Relaxed surfaces of Ga7Ge3K3 (P4/nmm)

Miller indices refer to the conventional cell with roughly a = 4.5 Å, c = 29.2 Å. A slab's termination, or an adsorbate's site, needn't be the most stable one. Unless it was free, the lattice is the bulk crystal's, which may come from another functional.

A (102) slab (42 Ga, 18 Ge and 18 K atoms), relaxed in r2SCAN+rVV10 with the first 32 atoms held:
78
Lattice="4.4402 0 0 0 30.5436 0 0 0 29.0008" pbc="T T F"
Ge 3.33 14.072 12.028
K 3.33 29.523 12.083
Ga 3.33 7.327 12.299
Ga 1.11 15.471 12.453
Ge 1.11 8.726 12.724
K 1.11 23.819 12.67
Ga 1.11 1.557 12.866
K 3.33 17.986 13.218
Ga 3.33 2.911 13.277
Ga 3.33 26.348 13.438
K 1.11 12.245 13.793
Ge 1.11 27.672 13.841
Ge 3.33 5.327 14.012
Ga 1.11 20.596 14.011
Ga 1.11 6.682 14.423
Ga 3.33 21.949 14.422
Ga 3.33 14.825 14.578
Ga 1.11 30.102 14.579
Ga 3.33 0.911 14.99
Ge 1.11 16.18 14.989
K 3.33 9.262 15.207
Ge 3.33 24.379 15.16
Ga 1.11 25.702 15.562
Ga 1.11 18.596 15.723
K 1.11 3.521 15.783
Ga 3.33 19.95 16.135
Ge 3.33 12.781 16.277
K 3.33 28.232 16.331
Ga 3.33 6.036 16.547
Ga 1.11 14.18 16.702
K 1.11 22.528 16.918
Ge 1.11 7.435 16.972
Ge 3.33 15.524 7.874
Ga 1.11 16.682 8.293
K 1.11 25.176 8.294
Ga 1.11 2.934 8.729
K 3.33 19.375 8.723
Ga 3.33 4.198 9.016
Ga 3.33 27.77 9.125
K 1.11 13.523 9.407
Ge 1.11 28.919 9.581
Ge 3.33 6.632 9.753
Ga 1.11 21.949 9.786
Ga 1.11 0.829 10.145
Ga 1.11 7.777 10.218
Ga 3.33 23.177 10.166
Ga 3.33 16.163 10.389
Ge 1.11 17.532 10.75
Ga 3.33 2.213 10.752
K 3.33 10.325 10.794
Ge 3.33 25.681 10.803
Ga 1.11 26.981 11.309
Ga 1.11 19.94 11.396
K 1.11 4.768 11.615
Ga 3.33 21.278 11.933
Ga 1.11 0.229 17.068
K 3.33 16.739 17.386
Ga 3.33 1.567 17.604
Ga 3.33 25.07 17.692
K 1.11 11.182 18.207
Ga 1.11 19.294 18.249
Ge 1.11 26.37 18.198
Ge 3.33 3.975 18.251
Ga 1.11 5.344 18.612
Ga 3.33 13.73 18.783
Ga 1.11 28.873 18.835
Ga 3.33 20.678 18.855
Ge 1.11 14.875 19.248
Ga 3.33 30.102 19.215
Ge 3.33 23.131 19.419
K 3.33 7.984 19.593
Ga 1.11 24.28 19.876
Ga 1.11 17.308 19.985
K 1.11 2.132 20.278
Ga 3.33 18.573 20.272
Ga 3.33 4.825 20.708
K 3.33 26.875 20.707
Ge 1.11 5.982 21.127
